Relaxed surfaces of TlPbTi2Hf4B10 (Pmn21)

Miller indices refer to the conventional cell with roughly a = 3.1 Å, b = 24.8 Å, c = 5.4 Å. A slab's termination, or an adsorbate's site, needn't be the most stable one. Unless it was free, the lattice is the bulk crystal's, which may come from another functional.

A (151) slab (100 B, 40 Hf, 10 Pb, 20 Ti and 10 Tl atoms), relaxed in r2SCAN with the first 70 atoms held:
180
Lattice="6.2919 0 0 1.5739 28.1972 0 0 0 27.0161" pbc="T T F"
B 3.146 8.21 11.286
B 6.293 8.208 11.286
Hf 1.574 10.185 11.339
Hf 4.72 10.185 11.339
B 3.147 12.153 11.388
B 6.293 12.153 11.388
B 3.147 19.994 11.565
B 6.293 19.994 11.565
Hf 1.574 21.961 11.613
Hf 4.72 21.961 11.613
B 3.146 23.927 11.66
B 6.294 23.926 11.66
B 1.573 7.781 12.086
B 4.72 7.781 12.087
Ti 3.144 6.037 12.16
Ti 6.294 6.029 12.159
B 1.574 15.634 12.271
B 4.72 15.634 12.271
Hf 3.147 17.587 12.311
Hf 6.293 17.587 12.311
B 1.574 19.554 12.36
B 4.72 19.554 12.36
Pb 6.297 3.044 12.588
Tl 3.14 3.115 12.62
B 3.146 11.275 12.977
B 6.292 11.274 12.977
Hf 1.574 13.243 13.026
Hf 4.72 13.243 13.026
B 3.147 15.195 13.066
B 6.293 15.196 13.066
Ti 1.576 24.8 13.181
Ti 4.718 24.794 13.175
B 3.147 23.058 13.256
B 6.293 23.06 13.257
Pb 3.152 27.344 13.549
Tl 6.287 27.28 13.507
B 1.573 6.894 13.672
B 4.72 6.892 13.671
Hf 3.147 8.869 13.724
Hf 6.292 8.868 13.724
B 1.574 10.837 13.773
B 4.72 10.837 13.773
B 1.574 18.678 13.95
B 4.72 18.678 13.951
Hf 3.147 20.645 13.999
Hf 6.293 20.645 13.999
B 1.573 22.61 14.045
B 4.72 22.609 14.046
Ti 1.571 4.72 14.546
Ti 4.721 4.713 14.544
B 3.147 6.465 14.473
B 6.291 6.465 14.472
B 3.146 14.318 14.656
B 6.292 14.318 14.657
Hf 1.574 16.271 14.697
Hf 4.72 16.271 14.697
B 3.147 18.238 14.745
B 6.293 18.238 14.745
Pb 4.724 1.728 14.974
Tl 1.567 1.798 15.005
B 1.573 9.958 15.363
B 4.719 9.958 15.363
Hf 3.146 11.926 15.412
Hf 6.292 11.926 15.412
B 1.574 13.879 15.452
B 4.72 13.879 15.452
B 1.574 21.742 15.641
B 4.72 21.744 15.642
Ti 3.144 23.478 15.56
Ti 6.295 23.483 15.566
Tl 6.294 9.075 6.657
Pb 3.151 8.052 7.371
Hf 3.146 20.113 7.63
B 1.592 18.298 7.702
B 4.702 18.294 7.704
Pb 4.844 1.67 8.132
B 3.147 17.797 8.25
B 6.293 17.839 8.228
Tl 1.694 1.794 8.265
B 3.146 14.018 8.312
B 6.291 14.019 8.321
Hf 1.556 15.862 8.262
Hf 4.737 15.862 8.261
Ti 1.605 27.276 8.432
Ti 4.752 27.295 8.445
B 3.169 25.752 8.654
B 6.311 25.772 8.674
Tl 5.263 4.754 8.819
B 1.578 13.482 8.923
B 4.713 13.477 8.915
B 1.565 9.593 8.979
B 4.71 9.577 8.981
Hf 3.144 11.523 8.983
Hf 6.29 11.554 9.005
B 1.608 21.317 9.2
B 4.691 21.315 9.2
Hf 6.299 23.248 9.25
Hf 3.155 23.251 9.266
B 1.592 25.196 9.253
B 4.733 25.198 9.253
B 6.284 9.092 9.647
B 3.136 9.124 9.713
Ti 4.71 7.34 9.833
Ti 1.536 7.36 9.836
Pb 2.139 4.541 9.862
B 3.147 16.916 9.885
B 6.293 16.93 9.87
Hf 1.557 18.934 9.942
Hf 4.737 18.934 9.945
B 6.294 20.897 9.939
B 3.148 20.864 9.983
B 1.575 12.59 10.587
B 4.717 12.588 10.587
Hf 3.146 14.549 10.672
Hf 6.293 14.543 10.68
B 1.57 16.492 10.664
B 4.724 16.494 10.664
Ti 3.16 26.132 10.847
Tl 6.319 0.547 10.918
B 1.577 24.368 10.875
B 4.728 24.369 10.875
Ti 6.304 26.107 10.854
Pb 3.208 0.585 10.98
B 3.146 5.63 16.064
B 6.293 5.636 16.065
Hf 1.575 7.577 16.066
Hf 4.719 7.581 16.066
B 3.142 9.538 16.168
B 6.296 9.537 16.165
Tl 4.719 25.896 16.241
B 3.143 17.37 16.344
B 6.296 17.371 16.345
Hf 1.574 19.317 16.315
Hf 4.72 19.313 16.32
Pb 1.579 25.906 16.278
B 3.147 21.29 16.417
B 6.293 21.282 16.401
Ti 3.147 3.427 16.845
Ti 6.291 3.442 16.84
B 1.574 5.204 16.845
B 4.718 5.204 16.845
B 4.72 13.007 17.041
B 1.574 12.966 17.075
Hf 3.13 14.928 17.072
Hf 6.309 14.929 17.074
B 1.574 16.937 17.138
B 4.72 16.951 17.126
Pb 3.136 0.283 17.821
B 3.147 8.66 17.824
B 6.291 8.659 17.822
Hf 1.573 10.61 17.78
Hf 4.719 10.614 17.75
B 3.179 12.54 17.818
B 6.26 12.539 17.82
Tl 6.281 0.221 17.939
Ti 1.542 22.089 17.906
Ti 4.752 22.089 17.906
B 3.15 20.398 18.065
B 6.29 20.379 18.055
B 1.574 4.358 18.424
B 4.718 4.355 18.419
B 1.573 8.144 18.438
B 4.719 8.142 18.439
Hf 3.144 6.309 18.47
Hf 6.294 6.309 18.468
Hf 3.131 18.007 18.73
Hf 6.309 18.001 18.731
B 1.575 19.882 18.66
B 4.719 19.874 18.659
B 1.575 16.033 18.779
B 4.719 16.09 18.793
Tl 3.151 24.318 18.805
Pb 6.283 24.539 18.841
B 3.145 3.818 19.046
B 6.291 3.801 19.038
Ti 1.58 2.316 19.216
Ti 4.708 2.314 19.216
B 3.166 15.586 19.31
B 6.274 15.581 19.314
Hf 4.724 13.757 19.385

A (141) slab (100 B, 40 Hf, 10 Pb, 20 Ti and 10 Tl atoms), relaxed in r2SCAN with the first 66 atoms held:
180
Lattice="6.2919 0 0 0.0007 26.9865 0 0 0 27.3367" pbc="T T F"
Hf 0.001 20.471 11.403
Hf 3.147 20.471 11.403
B 1.574 18.507 11.529
B 4.72 18.507 11.529
Pb 0.005 2.815 11.554
Tl 3.14 2.887 11.579
B 1.574 10.681 12.045
B 4.72 10.681 12.045
Hf 0.001 8.716 12.17
Hf 3.147 8.716 12.171
B 1.573 6.745 12.293
B 4.72 6.743 12.292
B 0.001 18.139 12.359
B 3.147 18.139 12.359
Hf 1.574 16.175 12.485
Hf 4.72 16.175 12.485
B 0 14.227 12.618
B 3.146 14.227 12.617
Ti 0.003 23.437 12.713
Ti 3.144 23.431 12.708
Tl 4.713 25.936 12.819
B 1.574 21.709 12.942
B 4.72 21.711 12.943
Pb 1.579 26.003 12.856
B 3.147 6.388 13.129
B 6.291 6.388 13.128
Ti 4.721 4.649 13.354
Ti 1.571 4.657 13.355
B 1.574 13.86 13.448
B 4.72 13.86 13.448
Hf 0 11.911 13.581
Hf 3.146 11.911 13.581
B 1.573 9.947 13.706
B 4.719 9.946 13.706
B 3.147 21.332 13.769
B 6.292 21.332 13.768
Hf 1.574 19.37 13.895
Hf 4.72 19.371 13.896
Pb 4.724 1.714 14.046
B 0 17.407 14.021
B 3.146 17.407 14.021
Tl 1.567 1.787 14.071
B 0.001 9.581 14.538
B 3.146 9.581 14.538
Hf 1.573 7.616 14.663
Hf 4.719 7.616 14.663
B 0 5.644 14.785
B 3.146 5.643 14.785
B 1.574 17.039 14.852
B 4.72 17.039 14.852
Hf 0 15.075 14.978
Hf 3.146 15.075 14.978
B 1.573 13.126 15.11
B 4.719 13.127 15.11
Ti 1.571 22.331 15.201
Ti 4.721 22.336 15.206
Tl 3.14 24.836 15.311
Pb 0.006 24.903 15.348
B 0 20.609 15.435
B 3.147 20.61 15.436
B 1.574 5.288 15.621
B 4.718 5.288 15.62
Ti 3.148 3.549 15.847
Ti 6.29 3.557 15.848
B 0.001 12.76 15.941
B 3.146 12.76 15.941
Pb 4.717 1.147 7.345
Tl 1.574 1.173 7.348
Hf 1.574 18.301 7.583
Hf 4.719 18.303 7.584
B 0.001 16.538 7.745
B 3.146 16.538 7.745
Ti 3.155 25.518 7.787
Ti 6.284 25.514 7.787
B 1.573 23.997 8.117
B 4.72 23.999 8.126
B 3.158 8.485 8.315
B 6.278 8.487 8.317
Ti 4.718 7.042 8.39
Ti 1.571 7.063 8.375
B 1.574 16.076 8.408
B 4.719 16.078 8.41
Pb 1.592 4.151 8.561
Hf 0.001 14.114 8.608
Hf 3.146 14.114 8.608
Tl 4.727 3.959 8.805
B 1.573 12.32 8.817
B 4.719 12.318 8.817
B 0.003 23.489 8.754
B 3.145 23.49 8.756
Hf 1.574 21.584 8.947
Hf 4.72 21.581 8.948
B 0 19.603 9.033
B 3.147 19.602 9.032
B 0 11.827 9.474
B 3.146 11.826 9.473
Hf 1.573 9.836 9.604
Hf 4.719 9.837 9.61
B 1.574 19.232 9.849
B 4.72 19.232 9.849
B 3.148 7.857 9.894
B 6.289 7.855 9.894
Hf 0.001 17.3 10.037
Hf 3.147 17.3 10.037
Tl 0.002 0.184 10.132
Pb 3.177 0.249 10.15
B 1.573 15.323 10.113
B 4.719 15.323 10.113
Ti 4.717 24.542 10.283
Ti 1.576 24.563 10.281
B 0.001 22.822 10.466
B 3.146 22.821 10.466
B 1.572 7.483 10.677
B 4.719 7.474 10.677
Ti 0.01 5.729 10.858
Ti 3.135 5.734 10.853
B 0.001 14.947 10.937
B 3.146 14.946 10.937
Hf 1.573 13.01 11.124
Hf 4.719 13.01 11.124
B 0 11.049 11.193
B 3.147 11.048 11.193
B 1.572 22.42 11.266
B 4.721 22.414 11.264
Hf 1.573 10.803 16.021
Hf 4.719 10.802 16.021
B 0 8.867 16.213
B 3.146 8.867 16.213
B 1.573 20.249 16.235
B 4.719 20.243 16.23
Hf 0.001 18.269 16.332
Hf 3.146 18.27 16.332
B 1.574 16.324 16.536
B 4.719 16.325 16.535
Pb 3.171 0.484 16.893
Tl 6.287 0.578 16.915
B 1.573 8.502 17.043
B 4.719 8.502 17.043
Hf 0.001 6.541 17.106
Hf 3.145 6.542 17.105
B 1.573 4.589 17.249
B 4.718 4.593 17.248
B 0 15.965 17.369
B 3.147 15.964 17.369
Hf 1.574 13.934 17.507
Hf 4.719 13.934 17.507
B 0 11.968 17.634
B 3.146 11.968 17.634
Ti 0.001 21.248 17.616
Ti 3.145 21.246 17.617
B 1.573 19.575 17.964
B 4.72 19.573 17.956
B 0.001 4.277 18.058
B 3.145 4.278 18.057
Pb 4.709 23.683 18.112
B 1.573 11.524 18.324
B 4.719 11.525 18.324
Ti 1.576 2.574 18.498
Ti 4.713 2.595 18.477
Hf 0 9.716 18.546
Hf 3.147 9.716 18.547
Tl 1.571 23.715 18.483
B 3.147 19.134 18.595
B 6.291 19.135 18.597
B 1.573 7.739 18.759
B 4.719 7.743 18.762
Hf 1.573 17.316 18.836
Hf 4.72 17.317 18.834
B 0.001 15.266 19.113
B 3.147 15.266 19.112
B 0 7.266 19.411
B 3.146 7.265 19.411
B 3.151 3.593 19.623
B 6.288 3.592 19.622
Hf 1.572 5.428 19.649
Hf 4.719 5.43 19.646
B 1.574 15.079 19.57
B 4.719 15.079 19.57
Pb 1.595 26.618 19.635
Tl 4.739 26.292 19.92
